Relaxed structures from a DFT study of a Si vacancy near the interface of SiO2 on the polar faces of 4H-SiC

They can include metastable forms and reference structures, such as a clean host or a free molecule. Learned potentials proposed many of the starting structures, and made any amorphous part.

A periodic cell (C182H16O126Si239, charge -3, net moment 1 μB), relaxed in HSE06:
563
Lattice="10.6704 11.089 0 -11.524 11.089 0 -0.8096 0.6209 25.9901" pbc="T T T"
C 4.054 4.632 0.501
C 3.628 15.728 0.518
C -7.934 7.629 0.645
C 3.166 7.626 0.633
C 0.971 5.295 0.677
C -4.944 6.867 0.719
C 6.148 6.871 0.709
C -2.826 9.035 0.719
C 8.268 9.035 0.718
C 5.301 9.829 0.746
C 7.532 12.138 0.749
C -6.59 12.726 0.661
C 4.506 12.729 0.662
C 0.539 16.394 0.745
C 1.886 2.383 0.78
C -1.085 3.056 0.799
C -1.912 6.071 0.819
C 0.183 8.289 0.821
C -5.794 9.821 0.8
C -8.783 10.565 0.778
C 2.316 10.561 0.773
C -0.676 11.206 0.786
C 10.421 11.207 0.786
C -3.565 12.139 0.755
C 1.458 13.473 0.781
C -1.513 14.146 0.811
C -4.495 14.985 0.775
C 6.603 14.984 0.797
C -2.347 17.164 0.825
C -0.249 19.383 0.824
Si 2.733 5.851 1.209
Si 2.32 16.944 1.19
Si -4.064 10.331 1.295
Si 7.014 10.327 1.294
Si -7.899 14.005 1.255
Si 3.2 13.985 1.252
Si -5.813 16.239 1.308
Si 5.309 16.22 1.311
Si 0.614 3.598 1.407
Si -2.357 4.323 1.408
Si -3.239 7.322 1.368
Si -6.224 8.091 1.35
Si 4.867 8.096 1.398
Si 1.907 8.804 1.367
Si -1.108 9.495 1.397
Si 4.04 11.033 1.382
Si -7.065 11.053 1.38
Si 1.037 11.746 1.401
Si -10.069 11.762 1.403
Si -4.932 13.279 1.372
Si 6.168 13.266 1.371
Si 0.177 14.669 1.407
Si -2.803 15.418 1.413
Si -3.693 18.413 1.372
Si 1.461 19.915 1.363
Si -1.555 20.593 1.397
Si -0.203 6.572 1.452
Si -1.894 12.457 1.52
Si 9.199 12.462 1.516
Si -0.663 17.678 1.457
C 2.588 5.78 3.014
C -5.67 16.074 3.141
C 2.32 16.938 3.138
C -3.234 7.324 3.247
C -6.226 8.076 3.231
C 4.92 8.194 3.179
C 1.912 8.801 3.24
C -4.064 10.31 3.208
C 7.053 10.333 3.202
C -7.91 13.984 3.171
C 3.189 14 3.175
C 5.296 16.205 3.208
C -3.649 18.418 3.245
C 1.475 19.898 3.247
C 0.6 3.585 3.28
C -2.366 4.358 3.277
C -0.245 6.582 3.305
C -1.099 9.524 3.273
C -7.066 11.038 3.256
C 4.022 11.058 3.254
C -10.059 11.755 3.277
C 1.039 11.757 3.276
C 9.174 12.479 3.348
C -4.934 13.231 3.254
C 6.164 13.246 3.252
C 0.194 14.7 3.28
C -2.783 15.452 3.282
C -0.65 17.665 3.306
C -1.525 20.614 3.274
C -1.925 12.481 3.351
Si 2.346 4.183 3.789
Si 1.558 7.027 3.815
Si -4.509 8.573 3.843
Si 6.532 8.563 3.822
Si 3.653 9.256 3.849
Si 4.881 14.476 3.849
Si 1.913 15.218 3.829
Si 4.018 17.433 3.831
Si 0.202 1.901 3.928
Si -0.642 4.849 3.89
Si -3.658 5.596 3.859
Si -1.515 7.8 3.892
Si -7.496 9.314 3.873
Si 0.637 10.007 3.882
Si -2.368 10.75 3.907
Si 8.716 10.757 3.902
Si -5.355 11.52 3.87
Si 5.739 11.507 3.858
Si -8.345 12.284 3.862
Si 2.761 12.267 3.86
Si -0.216 12.981 3.93
Si -3.236 13.732 3.9
Si 7.87 13.723 3.895
Si -6.237 14.49 3.864
Si -1.083 15.934 3.902
Si -4.108 16.708 3.875
Si 1.064 18.166 3.859
Si -1.961 18.898 3.895
Si 0.184 21.121 3.889
C 2.343 4.129 5.724
C 1.503 7.065 5.735
C -4.509 8.566 5.743
C 6.593 8.57 5.738
C 1.917 15.216 5.741
C 4.025 17.434 5.735
C 0.199 1.898 5.805
C -0.655 4.849 5.775
C -3.656 5.597 5.752
C -1.513 7.808 5.778
C -7.491 9.306 5.768
C 3.613 9.301 5.76
C 0.624 10.026 5.779
C -2.373 10.754 5.788
C 8.723 10.758 5.787
C -5.354 11.505 5.764
C 5.743 11.507 5.758
C -8.341 12.264 5.767
C 2.758 12.264 5.766
C -0.226 12.986 5.804
C -3.229 13.722 5.782
C 7.869 13.722 5.778
C -6.211 14.468 5.759
C 4.885 14.471 5.751
C -1.08 15.938 5.782
C -4.079 16.686 5.762
C 1.066 18.164 5.755
C -1.94 18.898 5.779
C 0.193 21.12 5.784
C 4.472 6.333 5.876
Si 2.823 5.856 6.347
Si 4.878 8.011 6.334
Si 0.657 3.638 6.368
Si -2.362 4.362 6.368
Si -0.191 6.579 6.354
Si -3.227 7.328 6.36
Si -6.213 8.07 6.37
Si 1.927 8.779 6.364
Si -1.079 9.528 6.394
Si -4.082 10.28 6.395
Si 7.008 10.264 6.387
Si -7.063 11.034 6.388
Si 4.038 11.005 6.378
Si 1.059 11.75 6.398
Si -10.042 11.763 6.401
Si -1.948 12.487 6.385
Si 9.154 12.483 6.383
Si -4.947 13.237 6.378
Si 6.159 13.219 6.372
Si -7.915 14.002 6.373
Si 3.186 13.977 6.384
Si 0.212 14.717 6.38
Si -2.807 15.458 6.374
Si -5.829 16.236 6.354
Si 5.304 16.199 6.358
Si 2.334 16.934 6.382
Si -0.649 17.67 6.37
Si -3.677 18.421 6.354
Si 1.478 19.89 6.389
Si -1.519 20.621 6.396
C -0.211 6.582 8.244
C -3.235 7.333 8.24
C 5.3 16.202 8.245
C -3.662 18.423 8.242
C 0.645 3.629 8.259
C -2.366 4.359 8.253
C 2.744 5.836 8.296
C -6.211 8.066 8.269
C 4.894 8.084 8.282
C -9.19 8.799 8.284
C 1.911 8.794 8.275
C -1.083 9.535 8.285
C -4.081 10.279 8.291
C 7.015 10.284 8.291
C -7.062 11.023 8.291
C 4.037 11.024 8.289
C -10.044 11.761 8.297
C 1.055 11.758 8.295
C -1.945 12.479 8.262
C 9.15 12.482 8.261
C -4.939 13.213 8.268
C 6.155 13.217 8.261
C -7.91 13.977 8.287
C 3.188 13.976 8.288
C 0.222 14.717 8.262
C -2.788 15.444 8.26
C -5.775 16.183 8.273
C 2.333 16.932 8.283
C -0.638 17.672 8.251
C -1.513 20.626 8.287
Si -1.051 3.107 8.841
Si -1.927 6.117 8.816
Si -1.483 14.195 8.845
Si -4.531 14.946 8.844
Si 6.568 14.946 8.829
Si -2.367 17.206 8.82
Si 1.06 5.348 8.906
Si -4.931 6.832 8.883
Si -7.909 7.568 8.912
Si 3.2 7.558 8.898
Si 0.209 8.297 8.889
Si -2.796 9.046 8.897
Si -5.788 9.787 8.917
Si 5.309 9.779 8.919
Si -8.765 10.527 8.911
Si 2.338 10.514 8.904
Si -11.761 11.268 8.902
Si -0.66 11.264 8.902
Si -3.649 12.008 8.912
Si 7.448 12.005 8.909
Si -6.642 12.749 8.932
Si 4.457 12.736 8.931
Si -9.61 13.498 8.916
Si 1.486 13.487 8.918
Si -7.486 15.709 8.904
Si 3.608 15.697 8.912
Si 0.625 16.436 8.906
Si -5.37 17.919 8.876
Si -0.231 19.391 8.896
Si -3.233 20.134 8.896
C -1.043 3.092 10.707
C -1.934 6.121 10.669
C -1.467 14.18 10.71
C -4.533 14.927 10.7
C 6.557 14.937 10.683
C -2.36 17.209 10.674
C 1.047 5.34 10.826
C -4.931 6.83 10.784
C -7.904 7.568 10.821
C 3.195 7.567 10.822
C 0.197 8.293 10.789
C -2.8 9.044 10.796
C -5.787 9.784 10.826
C 5.312 9.791 10.834
C -8.768 10.524 10.805
C 2.33 10.523 10.802
C -11.764 11.274 10.799
C -0.665 11.273 10.798
C -3.643 12.008 10.827
C 7.453 12.013 10.826
C -9.615 13.499 10.831
C 1.484 13.497 10.83
C -7.484 15.696 10.827
C 3.612 15.698 10.823
C 0.626 16.431 10.82
C -5.356 17.918 10.788
C -0.232 19.384 10.791
C -3.228 20.135 10.798
C -6.642 12.739 10.87
C 4.454 12.74 10.868
Si -2.362 4.354 11.082
Si -2.789 15.441 11.089
Si -1.509 1.426 11.444
Si 0.604 3.622 11.449
Si -5.324 5.092 11.38
Si 2.766 5.843 11.441
Si -0.256 6.56 11.388
Si -3.212 7.298 11.378
Si -9.201 8.8 11.412
Si 1.902 8.795 11.408
Si -1.079 9.539 11.386
Si -4.075 10.279 11.433
Si 7.02 10.281 11.434
Si -10.051 11.767 11.401
Si 1.049 11.761 11.4
Si -1.934 12.512 11.446
Si -4.916 13.251 11.448
Si 6.18 13.253 11.442
Si 0.179 14.708 11.45
Si -5.751 16.18 11.379
Si 2.338 16.932 11.446
Si -0.686 17.649 11.389
Si -3.644 18.387 11.379
Si -1.512 20.632 11.388
Si -6.195 8.061 11.456
Si 4.902 8.06 11.452
Si -7.074 11 11.474
Si 4.024 10.997 11.473
Si -7.921 13.994 11.492
Si 3.176 13.989 11.492
C -2.357 4.337 12.807
C -2.779 15.427 12.814
C -5.279 5.081 13.264
C -0.286 6.531 13.295
C -3.196 7.268 13.278
C -9.218 8.795 13.29
C 1.879 8.795 13.29
C -1.08 9.556 13.26
C -4.077 10.278 13.325
C 7.022 10.28 13.329
C -10.047 11.766 13.263
C 1.05 11.765 13.262
C -5.704 16.168 13.268
C -0.71 17.619 13.295
C -3.621 18.357 13.281
C -1.507 20.646 13.261
C -1.514 1.452 13.428
C 0.564 3.624 13.41
C 2.785 5.858 13.355
C -6.178 8.054 13.403
C 4.92 8.055 13.405
C -7.077 10.979 13.403
C 4.019 10.981 13.403
C -1.94 12.539 13.428
C -4.901 13.264 13.386
C 6.195 13.267 13.379
C 0.139 14.714 13.409
C 2.358 16.947 13.354
C -7.941 14.009 13.463
C 3.156 14.01 13.461
Si -0.902 4.792 13.835
Si -3.457 5.435 13.781
Si -1.5 7.812 13.837
Si -1.328 15.881 13.841
Si -3.885 16.524 13.784
Si -1.928 18.901 13.838
Si -2.74 2.88 13.864
Si -6.542 6.297 13.912
Si 4.556 6.297 13.912
Si 1.422 7.07 13.886
Si -10.48 10.045 13.876
Si 0.619 10.043 13.875
Si -2.367 10.773 13.921
Si 8.73 10.775 13.923
Si -3.166 13.969 13.868
Si 0.995 18.16 13.886
Si 0.224 1.873 13.986
Si 2.248 4.197 14.034
Si -4.433 8.524 13.95
Si 6.664 8.525 13.953
Si -7.542 9.215 14.026
Si 3.556 9.213 14.025
Si -5.353 11.518 13.961
Si 5.743 11.518 13.958
Si -8.363 12.237 13.957
Si 2.734 12.235 13.956
Si -0.202 12.96 13.986
Si -6.175 14.504 13.954
Si 4.922 14.503 13.952
Si 1.82 15.284 14.034
C -2.378 4.406 15.124
C -2.801 15.494 15.13
H 1.261 7.141 15.334
H 0.839 18.23 15.335
O -6.309 6.162 15.545
O 4.79 6.161 15.547
O -1.56 7.94 15.47
O -10.427 10.209 15.524
O 0.667 10.212 15.524
O -1.981 19.031 15.471
O -4.108 8.558 15.585
O 6.994 8.56 15.588
O -7.772 8.94 15.649
O 3.324 8.943 15.649
O -2.363 10.509 15.554
O 8.739 10.511 15.557
O -5.459 11.526 15.582
O 5.636 11.534 15.578
O -8.573 12.113 15.59
O 2.522 12.118 15.589
O -6.014 14.716 15.59
O 5.082 14.718 15.586
O 0.425 1.653 15.651
O 1.994 4.484 15.655
O -0.003 12.744 15.651
O 1.566 15.575 15.654
Si -2.612 8.999 16.114
Si -3.034 20.089 16.115
H -2.396 4.448 16.209
Si -9.998 11.628 16.21
Si 1.098 11.63 16.21
H -2.819 15.533 16.215
Si -6.342 16.003 16.509
Si 4.754 16.003 16.509
H -0.708 1.762 17.064
Si 2.399 5.136 17.086
O 2.442 6.751 17.089
Si -8.026 8.248 17.105
Si 3.071 8.248 17.104
Si -5.314 11.841 17.142
Si 5.785 11.845 17.138
H -1.137 12.846 17.076
Si 1.971 16.226 17.086
O 2.013 17.84 17.09
O -4.084 12.864 17.332
O 7.016 12.868 17.323
O -7.646 15.663 17.402
O 3.45 15.663 17.4
O -4.835 5.278 17.647
O -5.259 16.365 17.648
O -2.354 8.942 17.683
O -6.648 12.557 17.735
O 4.452 12.564 17.731
O -2.774 20.031 17.684
O -6.572 8.19 17.794
O 4.526 8.193 17.794
O -9.879 11.487 17.813
O 1.218 11.489 17.812
O -1.084 1.558 17.93
O -5.045 10.413 17.87
O 6.053 10.416 17.865
O -1.515 12.635 17.939
O -9.021 9.094 18.062
O 2.074 9.095 18.06
O 1.505 4.594 18.319
O 1.077 15.685 18.322
Si -2.922 13.243 18.387
Si 8.177 13.248 18.378
O -2.395 3.781 18.507
O -2.814 14.865 18.514
Si -5.532 9.073 18.641
Si 5.566 9.077 18.639
O -2.161 6.481 18.71
O -2.589 17.566 18.705
Si -2.716 7.99 18.93
Si -9.624 10.318 18.934
Si 1.472 10.318 18.933
Si -3.141 19.076 18.928
O -4.327 8.076 19.04
O -4.751 19.17 19.038
Si -6.984 13.309 19.134
Si 4.114 13.31 19.133
Si -5.231 5.039 19.24
Si -5.657 16.126 19.24
O -8.542 13.701 19.272
O 2.555 13.702 19.269
O -6.05 14.573 19.408
O 5.042 14.578 19.41
Si -2.413 5.073 19.486
Si -2.838 16.161 19.485
Si 1.878 3.721 19.648
Si 1.453 14.81 19.648
H -6.279 5.939 19.711
O 0.065 10.018 19.655
H -6.704 17.025 19.713
O -0.36 21.104 19.657
O -3.348 12.545 19.781
O 7.753 12.544 19.769
O -6.247 9.553 19.991
O 4.853 9.558 19.989
O -3.89 5.231 20.126
O -4.315 16.316 20.126
O 0.52 3.013 20.172
O -8.59 10.66 20.154
O 2.507 10.663 20.151
O 0.096 14.108 20.179
O -2.057 8.6 20.254
O -6.571 12.25 20.271
O 4.525 12.252 20.267
O -2.475 19.676 20.254
O -1.323 4.846 20.644
O -1.746 15.942 20.646
Si -7.043 10.768 20.673
Si 4.053 10.77 20.672
Si -1.006 9.683 20.821
Si -1.436 20.77 20.818
O 2.424 4.664 20.87
O 2.005 15.754 20.87
Si -0.515 3.595 21.289
O -1.85 10.975 21.305
O 9.238 10.968 21.3
Si -2.851 12.25 21.285
Si 8.242 12.249 21.276
Si -0.942 14.69 21.293
O -1.551 2.451 21.721
O -1.981 13.549 21.727
O 1.028 6.681 21.77
O 0.622 17.784 21.764
O -0.243 9.001 22.067
O -0.67 20.091 22.069
Si 1.653 5.243 22.188
O -6.576 10.689 22.217
O 4.519 10.696 22.215
O -4.179 12.026 22.2
O 6.911 12.037 22.183
Si 1.232 16.337 22.181
O 0.416 4.2 22.479
O -0.007 15.303 22.481
Si 0.18 7.622 22.785
Si -0.233 18.717 22.777
Si -5.474 11.536 23.077
Si 5.624 11.543 23.07
O -1.165 6.799 23.21
O -1.549 17.871 23.228
O 2.539 5.484 23.506
O 2.111 16.589 23.508
O -6.305 12.665 23.837
O 4.793 12.679 23.825
O 0.726 19.006 24.048
O -2.312 4.454 24.104
O 1.139 7.909 24.05
O -2.686 15.549 24.131
O -7.399 14.792 24.227
O 3.676 14.791 24.239
O -1.363 2.032 24.336
O -6.032 6.004 24.324
O -7.169 8.195 24.292
O 3.921 8.191 24.27
O -4.436 8.262 24.301
O 2.349 10.108 24.328
O -4.93 10.658 24.298
O 6.187 10.672 24.282
O -1.775 13.126 24.339
O -6.459 17.097 24.314
O -4.865 19.353 24.299
O -8.736 10.12 24.351
O -2.392 10.389 24.359
O -11.102 11.271 24.355
O -0.005 11.271 24.352
O -8.889 12.671 24.381
O 2.208 12.663 24.382
O -2.81 21.467 24.365
Si -1.552 5.872 24.479
Si -1.939 16.967 24.51
Si -7.843 16.265 24.634
Si 3.25 16.265 24.63
Si -5.786 7.522 24.849
Si -8.662 8.571 24.793
Si 2.433 8.562 24.8
Si -7.442 13.305 24.774
Si 3.653 13.294 24.775
Si 5.298 7.528 24.851
Si -3.784 9.681 24.862
Si 7.309 9.678 24.862
Si -9.604 11.335 24.933
Si 1.498 11.318 24.931
Si -1.466 11.637 24.921
Si 9.624 11.637 24.921
Si -2.317 3.129 25.075
Si -2.729 14.213 25.086
O -0.152 5.633 25.267
O -0.526 16.768 25.319
O -2.586 6.752 25.368
O -4.073 13.226 25.365
O 7.003 13.246 25.359
O -2.977 17.856 25.378
H 4.467 10.516 25.647
H 0.99 3.019 25.677
H -0.643 8.863 25.717
H -6.632 10.454 25.699
H 0.567 14.098 25.677
H -5.257 15.58 25.672
H 5.824 15.59 25.693
H -1.081 19.959 25.72
